Relaxed structures: P-31m SrSb2O6(11-20) on P-6m2 InSe(0001)

2 cells of SrSb2O6(11-20) on 7 of InSe(0001), with [1-10-1] along [5-4-10]; the film is strained by +0.8% and −0.4% in the plane and −0.2% along its normal. The learned potential PET-MAD placed the film on the substrate, for up to three pairs of terminations. DFT then relaxed up to 6 Å on each side of the interface, with the rest of the substrate held and the rest of the film rigid, and the same atoms of each slab alone.

The interface (56 In, 84 O, 28 Sb, 56 Se and 14 Sr atoms), relaxed in r2SCAN+rVV10:
238
Lattice="-2.013 10.4598 0 -8.0519 -6.9732 0 0 0 64" pbc="T T F"
Se -8.047 -6.966 6.549
Se -6.034 -3.48 6.549
Se -8.047 0.007 6.549
Se -4.021 0.007 6.549
Se -6.034 3.493 6.549
Se -2.008 3.493 6.549
Se -4.021 6.98 6.549
In -8.047 -4.643 7.821
In -6.034 -1.156 7.821
In -2.008 -1.156 7.821
In -8.047 2.331 7.821
In -4.021 2.331 7.821
In -6.034 5.817 7.821
In -2.008 5.817 7.821
In -8.052 -4.649 10.61
In -6.039 -1.162 10.61
In -2.013 -1.162 10.61
In -8.052 2.324 10.61
In -4.026 2.324 10.61
In -6.039 5.811 10.61
In -2.013 5.811 10.61
Se -6.039 -3.487 11.878
Se -8.052 0 11.878
Se -4.026 0 11.878
Se 0 0 11.878
Se -6.039 3.487 11.878
Se -2.013 3.487 11.878
Se -4.026 6.973 11.878
Se -8.052 -2.324 15
Se -4.026 -2.324 15
Se -6.039 1.162 15
Se -2.013 1.162 15
Se -8.052 4.649 15
Se -4.026 4.649 15
Se -2.013 8.135 15
In -6.039 -3.487 16.268
In -8.052 0 16.268
In -4.026 0 16.268
In 0 0 16.268
In -6.039 3.487 16.268
In -2.013 3.487 16.268
In -4.026 6.973 16.268
In -6.039 -3.487 19.055
In -8.052 0 19.055
In -4.026 0 19.055
In 0 0 19.055
In -6.039 3.487 19.055
In -2.013 3.487 19.055
In -4.026 6.973 19.055
Se -8.052 -2.324 20.323
Se -4.026 -2.324 20.323
Se -6.039 1.162 20.323
Se -2.013 1.162 20.323
Se -8.052 4.649 20.323
Se -4.026 4.649 20.323
Se -2.013 8.135 20.323
Se -6.039 -3.487 23.445
Se -8.052 0 23.445
Se -4.026 0 23.445
Se 0 0 23.445
Se -6.039 3.487 23.445
Se -2.013 3.487 23.445
Se -4.026 6.973 23.445
In -8.052 -4.649 24.713
In -6.039 -1.162 24.713
In -2.013 -1.162 24.713
In -8.052 2.324 24.713
In -4.026 2.324 24.713
In -6.039 5.811 24.713
In -2.013 5.811 24.713
In -8.052 -4.649 27.501
In -6.039 -1.162 27.501
In -2.013 -1.162 27.501
In -8.052 2.324 27.501
In -4.026 2.324 27.501
In -6.039 5.811 27.501
In -2.013 5.811 27.501
Se -6.039 -3.487 28.768
Se -8.052 0 28.768
Se -4.026 0 28.768
Se 0 0 28.768
Se -6.039 3.487 28.768
Se -2.013 3.487 28.768
Se -4.026 6.973 28.768
Se -8.052 -2.324 31.89
Se -4.026 -2.324 31.89
Se -6.039 1.162 31.89
Se -2.013 1.162 31.89
Se -8.052 4.649 31.89
Se -4.026 4.649 31.89
Se -2.013 8.135 31.89
In -6.036 -3.49 33.144
In -8.053 0.002 33.138
In -2.018 3.476 33.114
In -8.051 -6.969 33.181
In -4.032 -0.001 33.152
In -6.037 3.49 33.178
In -4.026 6.982 33.178
In -6.063 -3.494 35.928
In -8.081 -0.02 35.901
In -4.089 -0.019 35.943
In -2.005 3.44 35.86
In -10.053 3.491 36.005
In -6.045 3.505 35.985
In -4.011 7.033 35.984
Se -8.113 -2.361 37.133
Se -3.953 4.666 37.121
Se -4.071 -2.322 37.237
Se -2.079 1.138 37.211
Se -6.096 1.159 37.19
Se -1.97 8.134 37.239
Se -8.039 4.671 37.269
O -5.314 3.835 39.528
O -8.193 -4.81 39.565
O -6.914 -1.513 39.59
O -4.049 7.132 39.552
O -2.725 9.735 40.115
O -5.675 1.015 40.451
Sb -1.328 1.116 40.525
Sr -6.247 -3.693 40.585
Sb -2.317 -1.802 40.562
Sr -3.301 4.999 40.554
Sb -7.315 -0.071 40.664
Sb -6.387 2.851 40.658
O -3.024 0.06 40.774
O -8.076 1.787 40.785
O -2.293 2.685 41.446
O -4.045 -2.453 41.46
O -9.062 -0.768 41.461
O -7.339 4.44 41.521
O -0.525 1.028 42.317
O -3.641 8.207 42.339
O -6.682 -0.557 42.444
O -5.512 2.851 42.409
O -7.752 -3.204 42.535
O -4.732 5.561 42.524
Sr -4.569 0.62 42.971
Sr -9.642 2.374 43.101
Sb -8.303 -1.402 43.207
Sb -1.248 2.677 43.159
Sb -6.273 4.489 43.215
Sb -5.252 7.375 43.172
O -4.856 -4.139 43.714
O -1.861 4.508 43.701
O -3.833 -1.47 44.16
O -8.893 0.237 44.172
O -2.712 1.787 44.163
O -7.743 3.565 44.186
O -8.335 -4.77 44.84
O -7.271 -1.607 44.892
O -5.32 4.001 44.886
O -4.211 7.145 44.851
O -1.183 -0.572 45.172
O -6.216 1.171 45.172
Sr -6.252 -3.695 45.82
Sb -2.729 -1.657 45.819
Sb -7.761 0.086 45.819
Sb -1.724 1.24 45.818
Sb -6.757 2.983 45.818
Sr -3.233 5.021 45.82
O -3.272 0.155 46.464
O -8.304 1.898 46.464
O -4.212 -2.553 46.812
O -2.328 2.867 46.809
O -7.361 4.61 46.809
O -1.193 6.164 46.812
O -6.783 -0.479 47.463
O -0.616 1.073 47.466
O -5.649 2.816 47.466
O -3.764 8.238 47.463
O -7.725 -3.187 47.809
O -4.706 5.53 47.809
Sb -8.267 -1.375 48.456
Sr -4.743 0.663 48.458
Sr -9.775 2.406 48.458
Sb -1.219 2.701 48.457
Sb -6.252 4.444 48.457
Sb -5.247 7.342 48.456
O -1.762 4.513 49.102
O -6.794 6.256 49.102
O -3.838 -1.491 49.447
O -8.87 0.252 49.447
O -2.703 1.806 49.45
O -7.735 3.549 49.45
O -8.293 -4.837 50.101
O -7.158 -1.542 50.104
O -5.273 3.879 50.101
O -4.139 7.175 50.104
O -1.183 -0.572 50.447
O -6.216 1.171 50.447
Sr -6.252 -3.695 51.096
Sb -2.729 -1.657 51.095
Sb -7.761 0.086 51.095
Sb -1.724 1.24 51.094
Sb -6.757 2.983 51.094
Sr -3.233 5.021 51.096
O -3.272 0.155 51.74
O -8.304 1.898 51.74
O -4.212 -2.553 52.088
O -2.328 2.867 52.085
O -7.361 4.61 52.085
O -1.193 6.164 52.088
O -6.782 -0.476 52.745
O -0.606 1.077 52.744
O -5.639 2.821 52.744
O -3.763 8.241 52.745
O -7.696 -3.193 53.138
O -4.676 5.523 53.138
Sb -8.262 -1.371 53.74
Sb -1.215 2.696 53.739
Sb -6.248 4.439 53.739
Sb -5.243 7.345 53.74
Sr -4.87 0.707 53.839
Sr -1.85 9.424 53.839
O -1.76 4.511 54.393
O -6.793 6.254 54.393
O -3.953 -1.463 54.595
O -8.986 0.28 54.595
O -2.805 1.843 54.594
O -7.838 3.587 54.594
O -8.417 -4.908 55.438
O -7.203 -1.401 55.439
O -5.397 3.808 55.438
O -4.183 7.315 55.439
O -1.381 -0.5 56.077
O -6.414 1.243 56.077
Sr -6.138 -3.732 56.42
Sb -3.087 -1.542 56.351
Sb -8.12 0.201 56.351
Sb -2.078 1.373 56.351
Sb -7.111 3.117 56.351
Sr -3.118 4.984 56.42
O -3.673 0.293 56.824
O -8.706 2.036 56.824
O -4.202 -2.566 57.419
O -9.234 -0.823 57.419
O -2.321 2.867 57.419
O -7.353 4.61 57.419

The strained slab of P-31m SrSb2O6(11-20) alone (84 O, 28 Sb and 14 Sr atoms), relaxed in r2SCAN+rVV10:
126
Lattice="-2.013 10.4598 0 -8.0519 -6.9732 0 0 0 32" pbc="T T F"
O -8.275 -4.862 7.063
O -7.126 -1.545 7.063
O -5.256 3.854 7.063
O -4.107 7.172 7.063
O -5.737 0.998 7.79
O -2.718 9.714 7.79
Sr -6.343 -3.674 8.077
Sb -2.342 -1.807 8.133
Sb -7.375 -0.065 8.133
Sb -1.334 1.102 8.133
Sb -6.366 2.845 8.133
Sr -3.324 5.043 8.077
O -3.046 0.066 8.309
O -8.079 1.809 8.309
O -4.082 -2.454 9.011
O -9.115 -0.711 9.011
O -2.302 2.687 9.01
O -7.334 4.43 9.011
O -6.699 -0.543 9.905
O -0.506 1.059 9.904
O -5.538 2.802 9.904
O -3.679 8.174 9.904
O -7.778 -3.177 10.054
O -4.759 5.54 10.054
Sr -4.604 0.605 10.552
Sr -9.636 2.348 10.552
Sb -8.314 -1.371 10.721
Sb -1.264 2.708 10.721
Sb -6.296 4.451 10.721
Sb -5.295 7.346 10.722
O -4.887 -4.179 11.248
O -1.868 4.538 11.248
O -3.865 -1.489 11.704
O -8.898 0.254 11.704
O -2.727 1.793 11.704
O -7.76 3.536 11.704
O -8.355 -4.743 12.396
O -7.267 -1.591 12.397
O -5.335 3.974 12.396
O -4.247 7.126 12.397
O -1.197 -0.577 12.707
O -6.23 1.167 12.707
Sr -6.267 -3.7 13.355
Sb -2.743 -1.662 13.354
Sb -7.775 0.081 13.354
Sb -1.739 1.235 13.354
Sb -6.771 2.978 13.354
Sr -3.247 5.016 13.355
O -3.286 0.15 14
O -8.318 1.893 14
O -4.227 -2.557 14.348
O -2.342 2.862 14.345
O -7.375 4.605 14.345
O -1.207 6.159 14.348
O -6.797 -0.484 14.998
O -0.63 1.068 15.002
O -5.663 2.812 15.002
O -3.778 8.233 14.998
O -7.739 -3.192 15.345
O -4.72 5.525 15.345
Sb -8.281 -1.38 15.992
Sr -4.757 0.658 15.993
Sr -9.789 2.401 15.993
Sb -1.233 2.696 15.992
Sb -6.266 4.439 15.992
Sb -5.261 7.337 15.992
O -1.776 4.508 16.638
O -6.809 6.252 16.638
O -3.852 -1.496 16.982
O -8.884 0.247 16.982
O -2.717 1.801 16.986
O -7.749 3.544 16.986
O -8.307 -4.842 17.636
O -7.173 -1.547 17.64
O -5.287 3.875 17.636
O -4.153 7.17 17.64
O -1.197 -0.577 17.983
O -6.23 1.167 17.983
Sr -6.267 -3.7 18.631
Sb -2.743 -1.662 18.63
Sb -7.775 0.081 18.63
Sb -1.739 1.235 18.63
Sb -6.771 2.978 18.63
Sr -3.247 5.016 18.631
O -3.286 0.15 19.276
O -8.318 1.893 19.276
O -4.227 -2.557 19.624
O -2.342 2.862 19.62
O -7.375 4.605 19.62
O -1.207 6.159 19.624
O -6.796 -0.481 20.281
O -0.62 1.073 20.279
O -5.653 2.816 20.279
O -3.777 8.236 20.281
O -7.71 -3.198 20.674
O -4.691 5.518 20.674
Sb -8.277 -1.376 21.275
Sb -1.23 2.691 21.274
Sb -6.262 4.434 21.274
Sb -5.257 7.34 21.275
Sr -4.884 0.702 21.375
Sr -1.864 9.419 21.375
O -1.774 4.506 21.929
O -6.807 6.249 21.929
O -3.967 -1.468 22.131
O -9 0.276 22.131
O -2.819 1.839 22.129
O -7.852 3.582 22.129
O -8.431 -4.913 22.974
O -7.217 -1.406 22.974
O -5.411 3.804 22.974
O -4.197 7.311 22.974
O -1.396 -0.505 23.613
O -6.428 1.238 23.613
Sb -3.101 -1.547 23.887
Sb -8.134 0.196 23.887
Sb -2.092 1.369 23.887
Sb -7.125 3.112 23.887
Sr -6.152 -3.737 23.956
Sr -3.133 4.979 23.956
O -3.688 0.288 24.36
O -8.72 2.031 24.36
O -4.216 -2.571 24.955
O -2.335 2.862 24.955
O -7.367 4.605 24.955
O -1.197 6.146 24.955
